Relaxed structures: P-3m1 Tm2O2S(0001) on C2/c Y2SiO5(20-1)

5 cells of Tm2O2S(0001) on 1 of Y2SiO5(20-1), with [1-100] along [010]; the film is strained by +4.5% and −3.5% in the plane and −0.2% along its normal. The learned potential PET-MAD placed the film on the substrate, for up to three pairs of terminations. DFT then relaxed up to 6 Å on each side of the interface, with the rest of the substrate held and the rest of the film rigid, and the same atoms of each slab alone.

The interface (90 O, 15 S, 12 Si, 30 Tm and 24 Y atoms), relaxed in r2SCAN+rVV10:
171
Lattice="6.704 0 0 -3.352 8.9375 0 0 0 53.76" pbc="T T F"
O 3.131 0.918 6.969
O 0.349 5.807 7.521
Y -1.746 5.235 7.908
O -1.769 7.508 7.925
O 3.585 3.387 8.003
Si 2.755 1.951 8.121
Y 0.362 7.988 8.097
O 2.525 8.719 8.344
O 1.224 2.347 8.594
O 3.182 6.132 8.94
Si 3.66 7.705 8.917
Y 5.622 1.935 8.988
Y 1.448 4.76 9.076
O 3.427 1.187 9.452
O -0.762 4.146 9.457
O 0.807 6.858 10.073
O -2.512 8.215 10.36
O -0.612 1.834 11.022
Y 1.714 1.258 11.166
O 1.453 3.858 11.347
Si 0.591 7.222 11.627
Y -0.814 4.036 11.693
O 3.839 4.965 11.794
O -0.071 8.68 11.902
O 3.361 2.421 12.25
O -0.438 6.15 12.28
Si 2.741 3.924 12.383
Y -2.503 7.116 12.368
O 1.938 7.293 12.578
Y 5.062 0.92 12.77
O 0.649 0.375 12.978
O -0.982 2.968 13.643
O 2.37 4.363 13.891
O 4.001 6.956 14.555
Y 1.71 6.412 14.764
O 5.29 0.038 14.956
Y 0.849 0.216 15.166
Si -0.611 3.407 15.151
O 2.914 1.182 15.254
O 0.008 4.911 15.284
O 0.438 2.356 15.819
O -0.008 7.564 15.789
Si 3.963 0.131 15.922
Y 2.503 3.322 15.907
O 4.766 3.5 16.117
Y -1.71 6.064 16.309
O 2.703 5.519 16.518
O -2.37 8.112 17.182
O 4.334 0.57 17.43
O 2.703 3.162 18.095
Y 4.994 2.618 18.303
O -1.938 5.182 18.495
Y 2.503 5.36 18.705
Si -2.741 8.551 18.69
O -0.008 1.117 18.824
O 0.438 6.325 18.793
O 0.009 3.771 19.328
O 2.914 7.5 19.358
Y 0.849 8.466 19.447
Si -0.611 5.274 19.462
O -1.414 8.643 19.657
Y 1.71 2.27 19.849
O 4.001 1.725 20.057
O 2.37 4.318 20.722
O -0.982 5.713 20.969
O 0.649 8.306 21.634
Y -1.642 7.761 21.842
O 1.938 1.388 22.034
O -0.419 2.508 22.078
Y 4.205 1.58 22.217
Si 2.791 4.747 22.228
O 3.365 6.269 22.329
O 3.924 3.732 22.764
O 3.351 8.88 22.831
Si 0.543 1.482 22.887
Y -0.767 4.665 22.951
O 1.504 4.8 23.272
Y 1.641 7.365 23.347
O -0.588 6.851 23.663
O 4.465 0.474 24.211
O 0.577 1.934 24.421
O 3.247 2.507 25.211
O -0.68 4.579 25.155
Si 3.533 0.949 25.449
Y 1.461 3.763 25.494
O 2.26 0.02 25.727
O 1.938 7.267 25.662
Y -0.629 6.749 25.945
Y 0 0.379 26.077
O 3.323 4.883 26.301
Y 4.924 3.358 26.515
O 4.548 0.994 26.754
O 0.334 2.48 26.901
Si 2.615 6.242 26.867
O -2.684 7.269 26.943
O 0.997 5.554 27.063
O -0.408 7.729 28.44
O 6.37 0.497 28.514
O 2.912 2.499 28.53
O -0.996 4.245 28.51
O 2.743 6.071 28.628
Tm 4.072 0.617 28.925
Tm 0.638 2.391 28.982
Tm -2.572 7.752 29.136
Tm 0.484 5.915 29.151
Tm 3.783 4.205 29.454
S 1.756 0.634 30.934
S 5.064 2.365 30.961
S 1.569 4.175 30.995
S -1.664 5.999 31.044
S 1.678 7.765 30.968
Tm 6.13 0.605 32.801
Tm 2.772 2.384 32.821
Tm -0.589 4.176 32.835
Tm 2.757 6 32.827
Tm -0.557 7.779 32.815
O 3.946 0.624 33.388
O 0.588 2.394 33.378
O 3.918 4.187 33.361
O 0.581 5.971 33.385
O -2.763 7.769 33.379
O 6.071 0.614 35.041
O 2.719 2.401 35.041
O -0.633 4.189 35.041
O 2.719 5.976 35.041
O -0.633 7.764 35.041
Tm 3.892 0.614 35.604
Tm 0.54 2.401 35.604
Tm 3.892 4.189 35.604
Tm 0.54 5.976 35.604
Tm -2.812 7.764 35.604
S 1.649 0.613 37.438
S 5.001 2.4 37.438
S 1.649 4.188 37.438
S -1.704 5.975 37.438
S 1.649 7.763 37.438
Tm 6.108 0.613 39.273
Tm 2.756 2.4 39.273
Tm -0.596 4.188 39.273
Tm 2.756 5.975 39.273
Tm -0.596 7.763 39.273
O 3.928 0.613 39.836
O 0.576 2.401 39.836
O 3.928 4.188 39.836
O 0.576 5.976 39.836
O -2.776 7.763 39.836
O 6.071 0.614 41.503
O 2.719 2.401 41.503
O -0.633 4.189 41.503
O 2.719 5.976 41.503
O -0.633 7.764 41.503
Tm 3.888 0.613 42.118
Tm 0.536 2.401 42.118
Tm 3.888 4.188 42.118
Tm 0.536 5.976 42.118
Tm -2.816 7.763 42.118
S 1.639 0.613 44.006
S 4.991 2.401 44.006
S 1.639 4.188 44.006
S -1.713 5.976 44.006
S 1.639 7.763 44.006
Tm 6.084 0.613 45.904
Tm 2.732 2.4 45.904
Tm -0.62 4.188 45.904
Tm 2.732 5.975 45.904
Tm -0.62 7.763 45.904
O 3.884 0.613 46.519
O 0.532 2.4 46.519
O 3.884 4.188 46.519
O 0.532 5.975 46.519
O -2.82 7.763 46.519

The strained slab of P-3m1 Tm2O2S(0001) alone (30 O, 15 S and 30 Tm atoms), relaxed in r2SCAN+rVV10:
75
Lattice="6.704 0 0 -3.352 8.9375 0 0 0 32" pbc="T T F"
O 6.186 0.598 7.133
O 2.834 2.385 7.133
O -0.518 4.173 7.133
O 2.834 5.96 7.133
O -0.518 7.748 7.133
Tm 3.966 0.598 7.715
Tm 0.614 2.385 7.715
Tm 3.966 4.173 7.715
Tm 0.614 5.96 7.715
Tm -2.738 7.748 7.715
S 1.715 0.598 9.555
S 5.067 2.385 9.555
S 1.715 4.173 9.555
S -1.637 5.96 9.555
S 1.715 7.747 9.555
Tm 6.16 0.598 11.397
Tm 2.808 2.385 11.397
Tm -0.544 4.173 11.397
Tm 2.808 5.96 11.397
Tm -0.544 7.747 11.397
O 3.971 0.598 11.958
O 0.619 2.385 11.958
O 3.971 4.173 11.958
O 0.619 5.96 11.958
O -2.733 7.747 11.958
O 6.107 0.598 13.626
O 2.755 2.385 13.626
O -0.597 4.173 13.626
O 2.755 5.96 13.626
O -0.597 7.748 13.626
Tm 3.928 0.598 14.189
Tm 0.576 2.385 14.189
Tm 3.928 4.173 14.189
Tm 0.576 5.96 14.189
Tm -2.776 7.747 14.189
S 1.685 0.597 16.023
S 5.037 2.384 16.023
S 1.685 4.172 16.023
S -1.667 5.959 16.023
S 1.685 7.747 16.023
Tm 6.144 0.597 17.858
Tm 2.792 2.384 17.858
Tm -0.56 4.171 17.858
Tm 2.792 5.959 17.858
Tm -0.56 7.747 17.858
O 3.964 0.597 18.421
O 0.612 2.385 18.421
O 3.964 4.172 18.421
O 0.612 5.96 18.421
O -2.74 7.747 18.421
O 6.107 0.598 20.089
O 2.755 2.385 20.089
O -0.597 4.173 20.089
O 2.755 5.96 20.089
O -0.597 7.748 20.089
Tm 3.924 0.597 20.704
Tm 0.572 2.384 20.704
Tm 3.924 4.172 20.704
Tm 0.572 5.959 20.704
Tm -2.78 7.747 20.704
S 1.675 0.597 22.592
S 5.027 2.384 22.592
S 1.675 4.172 22.592
S -1.677 5.959 22.592
S 1.675 7.747 22.592
Tm 6.12 0.597 24.489
Tm 2.768 2.384 24.489
Tm -0.584 4.171 24.489
Tm 2.768 5.959 24.489
Tm -0.584 7.747 24.489
O 3.92 0.597 25.104
O 0.569 2.384 25.104
O 3.92 4.171 25.104
O 0.569 5.959 25.104
O -2.783 7.747 25.104
